Relaxed point defects in TlCuPS3 (P21/c)

Each is one defect in a periodic cell, named by the atoms that it adds and removes. Nearby atoms may have rearranged, and its site needn't be the most stable one. Unless it was free, the lattice is the bulk crystal's, which may come from another functional.

One Tl vacancy (Cu8P8S24Tl7, charge -1), relaxed in r2SCAN:
47
Lattice="-7.2814 0 8.4773 7.8951 0 8.3467 -7.5883 8.644 0.0653" pbc="T T T"
Tl -3.126 4.426 2.039
Cu -4.994 7.157 2.256
P -7.465 5.235 3.662
S -5.713 6.214 4.102
S 1.8 2.395 4.187
S -1.56 2.439 4.402
S -9.07 6.263 4.372
P 0.167 3.439 4.834
S -3.734 8.396 5.89
S -11.216 8.372 6.013
Tl -6.892 8.463 6.089
Cu -2.205 1.452 6.255
Cu -1.154 5.801 6.344
Tl -4.055 4.102 6.436
Cu -8.662 5.708 6.511
S 0.328 4.148 6.72
S -7.231 3.995 6.788
P -3.599 7.73 7.789
P -11.054 7.704 7.909
S -1.902 6.662 8.212
S 5.746 1.941 8.269
S -1.786 1.949 8.411
S -9.318 6.704 8.354
S 2.388 1.963 8.527
S -5.254 6.746 8.476
S -12.68 6.664 8.58
S -5.143 1.918 8.656
P 4.125 0.928 8.976
P -3.414 0.914 9.092
S 0.258 4.586 10.106
S -7.289 4.564 10.158
Cu 1.704 2.886 10.396
Cu -5.856 2.868 10.503
Tl -2.908 4.637 10.512
Tl -0.075 0.199 10.558
Cu -4.827 7.285 10.627
S 4.276 0.27 10.86
S -3.263 0.235 10.981
P -7.162 5.27 12.044
S 2.135 2.339 12.538
S -5.445 6.297 12.495
S -8.801 6.311 12.675
S -1.216 2.351 12.762
P 0.512 3.366 13.223
Cu -1.982 1.455 14.61
Tl -3.812 4.069 14.869
Tl -6.49 8.472 14.894

One Tl vacancy (Cu8P8S24Tl7, charge -3), relaxed in r2SCAN:
47
Lattice="-7.2814 0 8.4773 7.8951 0 8.3467 -7.5883 8.644 0.0653" pbc="T T T"
Tl -3.092 4.728 2.095
Cu -4.979 7.002 2.224
P -7.569 5.226 3.629
S -5.815 6.17 4.059
S -1.506 2.541 4.362
S -9.171 6.252 4.351
P 0.248 3.495 4.804
S -3.763 8.359 5.874
S -11.209 8.495 6.065
Cu -2.036 1.424 6.178
Tl -7.064 8.46 6.218
Cu -1.042 5.899 6.367
Cu -8.73 5.746 6.496
Tl -4.115 3.7 6.619
S -7.325 4.004 6.747
S 0.454 4.236 6.675
P -3.644 7.726 7.779
P -11.012 7.959 8.022
S -1.389 1.77 8.239
S 5.835 1.869 8.229
S -2.03 6.543 8.211
S -9.307 6.777 8.344
S 2.504 2.063 8.522
S -12.62 6.739 8.526
S -5.338 6.832 8.486
S -5.366 1.758 8.617
P 4.184 0.935 8.963
P -3.327 1.253 9.409
S 0.15 4.541 10.085
S -7.266 4.633 10.156
Tl -0.114 0.175 10.417
Cu -5.984 2.81 10.444
Cu 1.643 2.878 10.364
Tl -3.032 4.024 10.492
Cu -4.805 7.34 10.609
S 4.304 0.315 10.861
S -10.811 8.596 11.144
P -7.061 5.33 12.039
S 2.027 2.33 12.522
S -5.322 6.303 12.475
S -5.439 2.413 12.619
S -1.319 2.325 12.738
S -8.679 6.383 12.686
P 0.4 3.362 13.19
Cu -1.995 1.389 14.594
Tl -3.724 4.278 14.864
Tl -6.53 8.544 15.094

One Tl vacancy (Cu8P8S24Tl7, charge -2, atomic moments summing to 0.5 μB), relaxed in r2SCAN:
47
Lattice="-7.2814 0 8.4773 7.8951 0 8.3467 -7.5883 8.644 0.0653" pbc="T T T"
Tl -3.072 4.667 2.103
Cu -4.985 7.041 2.259
P -7.572 5.223 3.64
S -5.844 6.216 4.094
S -1.498 2.53 4.376
P 0.246 3.494 4.832
S -3.79 8.359 5.869
S -11.208 8.478 6.056
Cu -2.066 1.444 6.198
Tl -7.017 8.49 6.188
Cu -1.075 5.883 6.36
Tl -4.095 3.87 6.517
Cu -8.746 5.695 6.491
S 0.418 4.223 6.707
S -7.314 3.976 6.757
P -3.668 7.717 7.775
P -11.02 7.858 7.975
S 5.798 1.882 8.209
S -2.052 6.533 8.202
S -1.624 1.888 8.321
S -9.285 6.775 8.333
S 2.458 2.041 8.502
S -5.364 6.831 8.486
S -5.243 1.83 8.645
S -12.629 6.711 8.558
P 4.154 0.934 8.947
P -3.358 1.081 9.274
S 0.176 4.564 10.085
S -7.25 4.608 10.167
Cu 1.646 2.881 10.354
Tl -0.033 0.176 10.476
Cu -5.872 2.858 10.491
Tl -2.956 4.124 10.534
Cu -4.815 7.341 10.61
S 4.301 0.314 10.842
S -3.211 0.018 11.048
P -7.055 5.319 12.045
S 2.062 2.336 12.506
S -5.316 6.295 12.477
S -1.279 2.302 12.726
S -5.428 2.413 12.664
S -1.305 6.208 12.699
S -8.674 6.387 12.679
P 0.434 3.353 13.191
Cu -2.01 1.386 14.573
Tl -3.73 4.205 14.873
Tl -6.538 8.529 15.075

One Cu vacancy (Cu7P8S24Tl8, charge -1), relaxed in r2SCAN:
47
Lattice="-7.2814 0 8.4773 7.8951 0 8.3467 -7.5883 8.644 0.0653" pbc="T T T"
Tl -3.129 4.516 2.078
Cu -5.058 7.177 2.239
Tl -0.47 0.254 2.262
P -7.465 5.253 3.664
S 1.768 2.368 4.11
S -5.728 6.241 4.102
S -1.581 2.407 4.311
S -9.083 6.294 4.342
P 0.113 3.387 4.747
S -3.678 8.391 5.925
S -11.275 8.39 5.992
Tl -6.848 8.44 6.311
Tl -3.689 3.61 6.409
Cu -1.116 5.79 6.368
Cu -8.655 5.776 6.493
S 0.273 4.047 6.662
S -7.215 4.073 6.791
P -3.533 7.71 7.818
P -11.09 7.757 7.853
S 5.77 1.952 8.334
S -1.809 6.691 8.251
S -9.349 6.765 8.328
S 2.406 1.958 8.54
S -5.172 6.706 8.494
S -5.229 1.878 8.626
S -1.868 2.031 8.555
S -12.694 6.676 8.576
P 4.128 0.928 8.989
P -3.462 0.93 9.095
S -7.298 4.641 10.115
S 0.261 4.585 10.11
Cu -5.894 2.919 10.438
Cu 1.696 2.877 10.405
Tl -2.863 4.453 10.467
Tl -0.205 0.29 10.59
Cu -4.755 7.213 10.64
S 4.26 0.278 10.891
S -3.348 0.24 10.992
P -7.164 5.268 12.029
S -5.428 6.255 12.499
S 2.085 2.335 12.55
S -8.785 6.318 12.693
S -1.263 2.419 12.819
P 0.493 3.408 13.254
Cu -1.929 1.445 14.667
Tl -6.394 8.419 14.728
Tl -3.877 4.193 14.791

One Cu vacancy (Cu7P8S24Tl8, charge -3), loosely relaxed in r2SCAN:
47
Lattice="-7.2814 0 8.4773 7.8951 0 8.3467 -7.5883 8.644 0.0653" pbc="T T T"
Tl -0.442 0.406 2.197
Cu -5.099 7.155 2.21
Tl -3.752 4.144 2.868
P -7.568 5.284 3.573
S -5.816 6.249 4.066
S -9.148 6.373 4.238
S -1.444 6.193 4.414
S -1.282 2.204 4.668
P 0.337 3.353 4.939
S -3.646 8.37 5.9
S -11.355 8.447 5.971
Tl -3.427 4.034 6.062
Tl -6.964 8.491 6.321
Cu -8.73 5.793 6.366
Cu -1.16 5.617 6.631
S -7.275 4.094 6.685
S 0.523 4.15 6.795
P -11.156 7.766 7.812
P -3.458 7.777 7.81
S -9.49 6.642 8.235
S 5.625 2.099 8.322
S -1.613 7.044 8.288
S -1.623 1.765 8.533
S 2.252 1.812 8.478
S -5.033 6.662 8.476
S -12.829 6.804 8.538
S -5.014 1.98 8.699
P 4.052 0.978 8.977
P -3.324 0.865 9.102
Tl -2.927 4.439 9.493
S 0.22 4.646 10.017
Cu 1.686 2.989 10.263
S -7.338 4.45 10.264
Tl -0.067 0.199 10.604
Cu -5.722 2.894 10.573
Cu -4.747 7.204 10.642
S 4.201 0.359 10.891
S -3.261 0.1 10.973
P -7.125 5.177 12.129
S 1.817 2.249 12.403
S -5.392 6.221 12.5
S -5.254 2.442 12.731
S -1.481 2.532 12.772
P 0.32 3.414 13.161
Cu -1.992 1.512 14.648
Tl -6.564 8.36 14.623
Tl -3.662 4.215 15.085

One Cu vacancy (Cu7P8S24Tl8, charge -2, atomic moments summing to 0.3 μB), loosely relaxed in r2SCAN:
47
Lattice="-7.2814 0 8.4773 7.8951 0 8.3467 -7.5883 8.644 0.0653" pbc="T T T"
Tl -0.438 0.328 2.182
Cu -5.08 7.183 2.207
Tl -3.567 4.093 2.967
P -7.529 5.271 3.587
S -5.778 6.238 4.054
S -9.134 6.335 4.24
S -1.507 6.226 4.325
S -1.322 2.211 4.586
P 0.291 3.37 4.861
S -3.676 8.348 5.899
S -11.345 8.461 5.956
Tl -3.432 3.88 6.345
Tl -6.921 8.489 6.311
Cu -8.716 5.79 6.388
Cu -1.093 5.725 6.483
S -7.27 4.088 6.708
S 0.454 4.126 6.741
P -3.506 7.731 7.805
P -11.111 7.792 7.8
S -9.4 6.75 8.239
S 5.697 2.018 8.279
S -1.711 6.862 8.276
S 2.32 1.89 8.464
S -5.114 6.667 8.472
S -12.745 6.766 8.533
S -1.716 1.915 8.552
S -5.09 1.989 8.645
P 4.087 0.961 8.942
P -3.381 0.923 9.084
S 0.24 4.621 10.029
Tl -2.941 4.457 10.088
S -7.368 4.511 10.192
Cu 1.623 2.879 10.306
Cu -5.782 2.938 10.503
Tl -0.173 0.197 10.595
Cu -4.792 7.246 10.623
S 4.227 0.338 10.855
S -3.305 0.185 10.965
P -7.178 5.2 12.067
S 1.908 2.257 12.451
S -5.476 6.284 12.476
S -5.297 2.461 12.656
S -1.375 2.45 12.752
P 0.387 3.414 13.179
Cu -1.974 1.45 14.612
Tl -6.463 8.418 14.698
Tl -3.674 4.219 14.97

One P vacancy (Cu8P7S24Tl8, charge +1), loosely relaxed in r2SCAN:
47
Lattice="-7.2814 0 8.4773 7.8951 0 8.3467 -7.5883 8.644 0.0653" pbc="T T T"
Tl -3.13 5.063 2.245
Tl -8.189 8.603 2.218
Cu -5.091 7.297 2.27
P -7.512 5.247 3.615
S -5.814 6.309 4.094
S -1.62 2.256 4.247
S 1.793 1.984 4.318
P 0.162 3.163 4.642
S -3.569 8.281 5.861
S -11.416 8.34 5.965
Cu -2.284 1.324 6.126
Tl -4.078 4.093 6.34
Cu -0.841 6.004 6.315
S 0.308 4.096 6.407
Cu -8.751 5.723 6.409
Tl -6.905 8.359 6.352
S -7.263 4.068 6.764
P -3.513 7.632 7.762
P -11.184 7.704 7.857
S -1.77 1.912 8.243
S -1.793 6.608 8.227
S -9.444 6.67 8.26
S 5.667 1.923 8.391
S -5.161 6.559 8.354
S 2.34 1.886 8.477
S -12.795 6.715 8.619
S -5.066 2.082 8.698
P 4.034 0.836 8.974
P -3.384 0.922 9.015
S 0.28 4.586 10.051
Cu 1.693 2.875 10.347
Tl -2.782 4.459 10.365
Tl -0.038 0.39 10.491
Cu -5.123 7.208 10.513
Cu -5.485 2.823 10.687
S 4.067 0.107 10.858
S -3.195 0.237 10.908
S -7 4.445 11.321
S -6.124 6.169 12.183
S 2.119 2.401 12.51
S -1.277 6.238 12.615
S -1.241 2.376 12.802
S -7.813 7.135 12.922
P 0.486 3.407 13.205
Cu -1.88 1.383 14.678
Tl -3.749 3.905 14.868
Tl 1.006 0.334 15.109

One P vacancy (Cu8P7S24Tl8, charge +3), relaxed in r2SCAN:
47
Lattice="-7.2814 0 8.4773 7.8951 0 8.3467 -7.5883 8.644 0.0653" pbc="T T T"
Tl -8.035 8.425 2.011
Tl -3.356 4.61 2.17
Cu -5.051 7.275 2.309
P -7.395 5.256 3.724
S -5.63 6.214 4.156
S -8.992 6.34 4.37
S -1.49 2.337 4.476
P 0.096 3.322 5.202
S -3.539 8.386 5.805
Cu -0.728 5.546 6.021
S -11.289 8.294 6.037
Tl -6.742 8.408 6.249
Cu -2.375 1.429 6.253
Tl -4.18 4.073 6.473
Cu -8.643 5.868 6.549
S -7.293 4.084 6.853
S 0.315 3.898 7.084
P -3.432 7.628 7.66
S -1.725 6.52 7.94
P -11.1 7.714 7.971
S -5.11 6.62 8.273
S 5.84 1.797 8.427
S -2.025 2.087 8.388
S -9.306 6.828 8.429
S -5.389 1.895 8.624
S 2.503 1.883 8.568
S -12.661 6.6 8.668
P 4.169 0.762 8.995
P -3.598 0.982 9.081
S -7.24 4.526 10.23
S 0.345 4.56 10.173
Cu 1.777 2.815 10.439
Tl -2.727 4.644 10.409
Cu -5.119 7.275 10.442
Tl -0.269 0.582 10.469
Cu -5.814 2.819 10.606
S -3.405 8.634 10.933
S -3.476 0.452 11.027
S -6.668 6.022 11.401
S 2.08 2.328 12.631
S -8.183 6.699 12.631
S -5.442 2.934 12.773
S -1.286 2.471 12.851
P 0.479 3.41 13.298
Cu -1.783 1.402 14.712
Tl 1.126 0.075 14.773
Tl -3.326 4.052 15.125

One P vacancy (Cu8P7S24Tl8, charge -1), relaxed in r2SCAN:
47
Lattice="-7.2814 0 8.4773 7.8951 0 8.3467 -7.5883 8.644 0.0653" pbc="T T T"
Tl -3.408 4.528 1.801
Cu -5.112 7.287 2.236
Tl -0.348 0.423 2.461
P -7.418 5.24 3.693
S -5.681 6.239 4.102
S -9.023 6.339 4.323
S -1.179 2.64 4.511
P 0.692 3.761 4.808
Cu -1.082 5.527 5.702
S -3.778 8.371 5.88
S -3.62 0.158 5.964
Tl 0.794 0.161 6.294
Cu -2.038 1.788 6.335
Tl -4.216 4.012 6.413
Cu -8.732 5.893 6.514
S 0.587 4.3 6.763
S -7.378 4.109 6.858
S -1.915 6.321 7.727
P -3.602 7.482 7.686
P -11.176 8.056 7.9
S -9.496 6.921 8.318
S 5.761 1.609 8.437
S -5.247 6.496 8.418
S -12.823 7.016 8.508
S -1.798 2.123 8.557
S 2.421 1.725 8.656
P 4.099 0.585 9.04
S -5.174 2.322 8.97
P -3.482 1.171 9.231
S 0.355 4.539 10.146
Tl -2.714 4.587 10.391
S -7.765 4.844 10.429
Cu 1.69 2.738 10.489
Tl -7.743 8.382 10.533
Cu -4.816 6.582 10.695
Cu -6.12 3.342 10.841
S -3.299 0.294 11.034
S -3.399 8.422 10.952
S -8.729 5.966 12.008
S 1.956 2.279 12.673
S -5.191 2.37 12.736
S -5.312 5.683 12.661
S -1.385 2.45 12.881
P 0.374 3.396 13.315
Tl -6.561 7.954 14.267
Cu -1.98 1.378 14.723
Tl -3.492 4.325 14.75

One P vacancy (Cu8P7S24Tl8, charge -3), loosely relaxed in r2SCAN:
47
Lattice="-7.2814 0 8.4773 7.8951 0 8.3467 -7.5883 8.644 0.0653" pbc="T T T"
Tl -0.491 0.15 2.061
Cu -5.03 7.196 2.228
Tl -3.158 4.244 2.383
P -7.519 5.288 3.591
S -5.835 6.327 4.068
S 1.854 2.271 4.181
S -1.517 2.185 4.422
P 0.155 3.399 4.394
S -2.417 6.034 4.352
S -3.821 8.581 5.95
S -11.085 8.47 6.071
S 0.338 4.351 6.205
Cu -1.266 5.864 6.217
Tl -3.928 4.22 6.261
Cu -2.066 1.528 6.414
Cu -8.719 5.767 6.395
Tl 0.778 0.192 6.497
S -7.236 4.108 6.721
P -3.538 7.854 7.802
P -10.988 7.742 7.939
S 5.845 2.003 8.239
S -1.81 6.81 8.153
S -9.296 6.655 8.319
S 2.452 2.11 8.49
S -12.639 6.696 8.545
S -5.137 6.825 8.543
S -5.099 1.864 8.598
S -1.73 1.99 8.551
P 4.171 1.081 8.944
P -3.354 0.919 9.148
S 0.222 4.648 10.042
Cu -5.815 2.705 10.429
Cu 1.716 2.988 10.365
Tl -3.265 4.614 10.688
Cu -4.608 7.265 10.698
S 4.294 0.453 10.844
S -3.265 0.225 11.022
S -7.306 4.266 10.974
Tl -7.841 7.398 11.243
S 2.092 2.411 12.505
S -5.039 6.234 12.56
S -1.284 6.281 12.608
S -1.268 2.431 12.731
P 0.456 3.431 13.181
Tl -6.274 8.033 14.35
Tl -3.783 4.462 14.501
Cu -1.99 1.567 14.594

One P vacancy (Cu8P7S24Tl8, charge -5), loosely relaxed in r2SCAN:
47
Lattice="-7.2814 0 8.4773 7.8951 0 8.3467 -7.5883 8.644 0.0653" pbc="T T T"
Tl -0.389 0.539 2.207
Cu -5.047 7.21 2.23
Tl -2.79 4.223 2.323
P -7.548 5.312 3.585
S -5.831 6.313 4.063
S 1.857 2.427 4.237
S -9.18 6.315 4.28
S -1.394 2.328 4.488
S -2.239 5.965 4.51
P 0.233 3.804 4.614
S -3.823 8.515 5.962
Tl -3.879 4.141 6.098
S -11.181 8.541 6.055
Tl 0.767 0.309 6.34
Cu -2.111 1.557 6.381
Cu -8.789 5.703 6.399
Cu -1.157 5.763 6.423
S -7.301 4.042 6.719
S 0.398 4.18 6.694
P -3.549 7.807 7.834
P -11.07 7.784 7.911
S 5.772 1.978 8.206
S -1.793 6.861 8.25
S -9.43 6.626 8.279
S -1.68 1.926 8.538
S 2.403 2.066 8.508
S -5.123 6.742 8.547
S -12.756 6.81 8.538
S -5.032 1.964 8.757
P 4.127 1.042 8.95
P -3.336 0.918 9.172
S -7.401 4.378 9.862
S 0.192 4.692 10.026
Cu 1.65 3.017 10.329
Cu -5.915 2.93 10.57
Tl -3.331 4.475 10.742
Cu -4.563 7.218 10.714
S 4.288 0.456 10.864
S -3.19 0.148 11.017
Tl -7.564 6.887 11.088
S 2.003 2.399 12.449
S -4.958 6.129 12.586
S -1.343 2.465 12.7
P 0.402 3.444 13.155
Tl -6.457 7.864 14.233
Cu -2.059 1.56 14.553
Tl -3.822 4.368 14.689

One P vacancy (Cu8P7S24Tl8, charge +2, atomic moments summing to 0.8 μB), loosely relaxed in r2SCAN:
47
Lattice="-7.2814 0 8.4773 7.8951 0 8.3467 -7.5883 8.644 0.0653" pbc="T T T"
Tl -3.91 4.651 1.777
Tl -0.672 0.111 2.176
Cu -5.236 7.418 2.224
P -7.502 5.286 3.579
S -5.79 6.319 4.051
S -1.667 2.448 4.25
S 1.645 1.715 4.69
P 0.163 3.143 4.774
S -3.481 8.196 5.833
S -11.476 8.417 5.913
Cu -2.355 1.414 6.075
Tl -4.098 4.215 6.211
Cu -8.857 5.795 6.365
Cu -0.658 6.102 6.359
S 0.36 4.113 6.511
Tl -6.994 8.086 6.558
S -7.34 4.146 6.73
P -3.418 7.637 7.76
P -11.294 7.771 7.81
S -1.774 1.933 8.187
S 5.615 1.995 8.332
S -9.642 6.643 8.251
S -1.66 6.703 8.266
S -5.013 6.519 8.419
S 2.273 1.788 8.46
S -12.967 6.874 8.562
S -5.096 2.217 8.779
P 4.036 0.856 8.943
P -3.432 1.026 8.902
S 0.31 4.587 10.023
Tl -2.74 4.573 10.224
Cu 1.683 2.84 10.326
Tl -0.083 0.393 10.574
Cu -4.86 7.117 10.579
S 4.115 0.206 10.857
S -3.426 0.45 10.885
Cu -5.132 2.168 11.061
S -6.492 4.215 11.451
S -5.722 6.065 12.304
S 2.04 2.41 12.524
S -1.268 6.304 12.538
S -1.316 2.431 12.759
S -7.437 7.033 12.918
P 0.41 3.456 13.185
Cu -1.882 1.37 14.627
Tl -3.7 3.87 14.788
Tl 1 0.471 15.057

One P vacancy (Cu8P7S24Tl8, charge -2, atomic moments summing to 0.7 μB), loosely relaxed in r2SCAN:
47
Lattice="-7.2814 0 8.4773 7.8951 0 8.3467 -7.5883 8.644 0.0653" pbc="T T T"
Tl -3.629 4.471 1.773
Cu -5.065 7.223 2.1
Tl -0.223 0.312 2.244
P -7.378 5.198 3.553
S -5.627 6.182 3.963
S -1.453 2.369 4.216
S -8.984 6.281 4.158
S -1.856 6.479 4.282
S 1.838 1.969 4.411
P 0.353 3.347 4.62
S -11.23 8.512 5.852
S -3.69 8.341 5.989
Cu -2.088 1.448 6.095
Cu -1.164 5.667 6.211
Cu -8.649 5.809 6.313
Tl -3.918 3.946 6.377
Tl -6.816 8.517 6.352
S 0.305 4.037 6.568
S -7.198 4.135 6.751
P -11.168 7.792 7.72
P -3.487 7.6 7.856
S -9.536 6.633 8.126
S -1.781 6.546 8.181
S -1.703 1.876 8.268
S 5.777 1.839 8.374
S -12.843 6.827 8.41
S 2.382 1.728 8.596
S -5.118 6.59 8.572
S -5.049 2.077 8.672
P -3.416 0.966 8.947
P 4.155 0.791 9.05
S 0.35 4.461 10.033
Cu 1.758 2.766 10.436
Tl -2.916 4.213 10.606
Cu -4.599 6.899 10.739
Tl -7.775 8.545 10.664
S -3.217 0.204 10.817
S 4.307 0.154 10.933
S -8.34 5.613 11.006
Cu -6.434 5.149 11.862
S 2.134 2.305 12.595
S -4.617 5.923 12.681
S -1.211 2.37 12.838
P 0.529 3.394 13.234
Tl -6.438 7.955 14.203
Cu -1.932 1.419 14.683
Tl -3.865 3.906 14.804

One P vacancy (Cu8P7S24Tl8, charge -4, atomic moments summing to 0.7 μB), loosely relaxed in r2SCAN:
47
Lattice="-7.2814 0 8.4773 7.8951 0 8.3467 -7.5883 8.644 0.0653" pbc="T T T"
Tl -0.324 0.473 2.201
Tl -2.838 4.314 2.156
Cu -5.112 7.269 2.223
P -7.516 5.289 3.599
S -5.801 6.314 4.072
S -9.142 6.327 4.266
S -1.449 2.343 4.418
P 0.146 3.805 4.642
S -1.659 5.732 4.568
S -3.652 8.325 5.966
S -11.268 8.567 6.012
Tl -3.936 4.117 6.079
Tl 0.812 0.353 6.267
Cu -2.151 1.545 6.311
Cu -8.799 5.732 6.403
S -7.307 4.078 6.745
S 0.432 4.085 6.698
Cu -1.119 5.69 6.7
P -3.517 7.721 7.892
P -11.176 7.834 7.879
S 5.787 1.924 8.258
S -9.546 6.649 8.252
S -1.787 6.771 8.444
S -1.697 1.921 8.471
S 2.433 2.003 8.519
S -12.866 6.894 8.532
S -5.118 6.681 8.565
S -5.022 2.12 8.764
P 4.14 0.972 8.983
P -3.375 0.975 9.138
S -7.467 4.555 9.837
S 0.238 4.635 10.051
Cu 1.69 2.949 10.352
Cu -6.018 3.094 10.558
Tl -3.196 4.512 10.694
Cu -4.608 7.184 10.767
S 4.285 0.387 10.897
Tl -7.567 7.173 10.892
S -3.254 0.206 10.996
S 2.021 2.39 12.496
S -5.479 2.48 12.648
S -5.149 6.091 12.593
S -1.329 2.448 12.746
P 0.412 3.436 13.191
Tl -6.582 7.953 14.195
Cu -1.961 1.436 14.589
Tl -3.828 4.384 14.621

One S vacancy (Cu8P8S23Tl8, charge +2), loosely relaxed in r2SCAN:
47
Lattice="-7.2814 0 8.4773 7.8951 0 8.3467 -7.5883 8.644 0.0653" pbc="T T T"
Tl -3.767 4.605 1.984
Tl -0.53 0.095 2.16
Cu -5.163 7.351 2.244
P -7.453 5.265 3.64
S -5.727 6.283 4.095
S -1.587 2.457 4.287
S -9.091 6.287 4.293
S 1.823 2.372 4.458
P 0.123 3.352 4.874
S -3.723 8.424 5.867
S -11.255 8.367 5.954
Cu -2.208 1.415 6.127
Cu -0.984 5.843 6.192
Tl -4.145 4.147 6.424
Cu -8.724 5.74 6.446
Tl -6.95 8.392 6.353
S -7.267 4.052 6.782
S 0.253 4.081 6.78
P -3.551 7.702 7.733
P -11.098 7.696 7.852
S -1.803 6.672 8.097
S -1.768 1.942 8.276
S 5.765 1.93 8.309
S -9.405 6.654 8.33
S -5.187 6.661 8.416
S 2.41 1.914 8.514
S -12.777 6.753 8.56
S -5.13 1.999 8.706
P -3.39 0.94 8.957
P 4.135 0.886 8.957
S 0.322 4.598 10.079
Cu 1.75 2.882 10.382
Tl -2.786 4.529 10.409
Tl -0.02 0.329 10.603
Cu -4.849 7.201 10.558
S 4.261 0.193 10.851
S -3.276 0.311 10.911
Cu -5.211 1.663 10.928
S 2.124 2.371 12.549
S -5.449 6.421 12.539
P -7.205 5.495 12.635
S -8.957 6.453 12.619
S -1.233 2.404 12.758
P 0.496 3.414 13.222
Cu -1.901 1.422 14.616
Tl 1.17 0.201 14.883
Tl -3.55 4.054 14.898

One S vacancy (Cu8P8S23Tl8, charge -2), relaxed in r2SCAN:
47
Lattice="-7.2814 0 8.4773 7.8951 0 8.3467 -7.5883 8.644 0.0653" pbc="T T T"
Tl -3.319 4.564 1.936
Tl -0.313 0.437 2.217
Cu -5.042 7.213 2.225
P -7.395 5.135 3.675
S -5.693 6.22 4.076
S 1.751 2.323 4.28
S -8.986 6.156 4.427
S -1.574 2.356 4.49
P 0.154 3.39 4.898
S -3.692 8.385 5.911
S -11.077 8.185 6.041
Tl -3.859 4.339 6.122
Tl -6.882 8.303 6.25
Cu -2.466 1.506 6.346
Cu -1.103 5.854 6.316
Cu -8.506 5.491 6.508
S -6.988 3.849 6.791
S 0.299 4.143 6.762
P -3.503 7.723 7.803
P -10.901 7.764 8.091
S -1.764 6.735 8.216
S 5.817 1.93 8.313
S -9.335 6.3 8.322
S -2.627 2.435 8.371
S 2.474 1.939 8.524
S -5.122 6.683 8.495
S -12.602 6.566 8.582
P 4.181 0.907 8.988
P -4.348 1.532 9.302
Tl -0.859 0.27 10.071
S 0.3 4.498 10.125
S -7.208 4.447 10.187
Cu 1.781 2.844 10.389
Tl -3.021 4.531 10.442
Cu -5.542 2.986 10.47
Cu -4.707 7.17 10.653
S 4.355 0.215 10.873
S -3.576 0.439 10.981
P -7.152 5.206 12.053
S 2.274 2.273 12.495
S -5.447 6.261 12.513
S -8.799 6.28 12.62
S -1.102 2.27 12.813
P 0.647 3.254 13.226
Cu -1.88 1.395 14.653
Tl -3.777 4.299 14.825
Tl -6.051 8.531 14.959

One S vacancy (Cu8P8S23Tl8, charge -4), relaxed in r2SCAN:
47
Lattice="-7.2814 0 8.4773 7.8951 0 8.3467 -7.5883 8.644 0.0653" pbc="T T T"
Tl -0.477 0.289 2.086
Tl -3.016 4.246 2.339
Cu -5.034 7.223 2.292
P -7.559 5.327 3.66
S -5.919 6.446 4.132
S 1.834 2.256 4.245
S -5.669 2.524 4.175
P 0.139 3.443 4.395
S -1.494 2.156 4.535
S -2.525 5.984 4.473
S -3.797 8.631 5.962
S -11.041 8.421 6.161
Tl -3.743 4.082 6.32
S 0.336 4.338 6.272
Cu -1.25 5.859 6.255
Tl 0.781 0.104 6.354
Cu -1.986 1.448 6.52
Cu -8.676 5.706 6.494
S -7.128 4.102 6.776
P -3.48 7.916 7.814
P -10.988 7.683 8.027
S -1.727 6.929 8.148
S 5.839 2.087 8.236
S -9.348 6.523 8.406
S 2.437 2.129 8.51
S -12.684 6.71 8.617
S -5.066 6.867 8.577
S -5.065 1.776 8.657
S -1.669 1.905 8.655
P 4.176 1.15 8.943
P -3.314 0.865 9.232
S 0.231 4.693 10.112
Cu -5.926 2.642 10.438
Cu 1.846 3.144 10.377
Tl -3.899 4.653 10.725
Cu -4.637 7.412 10.744
S 4.328 0.535 10.849
P -7.344 4.272 10.893
S -3.233 0.205 11.111
Tl -7.821 7.216 11.277
S -5.18 6.446 12.635
S -1.353 6.212 12.728
S -1.116 2.38 12.764
P 0.552 3.462 13.223
Tl -6.284 8.385 14.43
Tl -3.912 4.496 14.518
Cu -1.931 1.582 14.606

One S vacancy (Cu8P8S23Tl8, charge +1, atomic moments summing to 0.8 μB), loosely relaxed in r2SCAN:
47
Lattice="-7.2814 0 8.4773 7.8951 0 8.3467 -7.5883 8.644 0.0653" pbc="T T T"
Tl -3.53 4.602 2.192
Tl -0.55 0.217 2.267
Cu -5.102 7.337 2.266
P -7.426 5.268 3.665
S -5.694 6.288 4.114
S -1.612 2.455 4.279
S -9.058 6.3 4.322
S 1.792 2.366 4.455
P 0.102 3.474 4.788
S -3.703 8.445 5.887
S -11.242 8.322 5.964
Cu -2.229 1.414 6.116
Cu -1.218 5.799 6.219
Tl -4.074 4.189 6.414
Tl -6.914 8.507 6.373
Cu -8.674 5.77 6.472
S 0.22 4.143 6.689
S -7.223 4.084 6.82
P -3.556 7.731 7.758
P -11.076 7.687 7.873
S -1.823 6.702 8.147
S -1.762 1.944 8.261
S 5.741 1.946 8.365
S -9.376 6.66 8.357
S -5.197 6.677 8.399
S 2.369 1.917 8.563
S -5.133 1.986 8.644
S -12.748 6.749 8.594
P -3.389 0.955 8.938
P 4.103 0.902 8.991
S 0.332 4.604 10.109
Cu 1.753 2.887 10.44
Tl -2.783 4.582 10.467
Cu -4.845 7.101 10.566
Tl -0.072 0.253 10.719
S 4.227 0.164 10.868
S -3.313 0.384 10.915
Cu -5.208 1.838 10.871
P -7.161 5.266 11.886
S -5.474 6.271 12.505
S 2.146 2.372 12.592
S -8.841 6.314 12.563
S -1.21 2.422 12.826
P 0.527 3.426 13.271
Cu -1.915 1.46 14.675
Tl -6.47 8.543 14.776
Tl -3.786 4.137 14.932
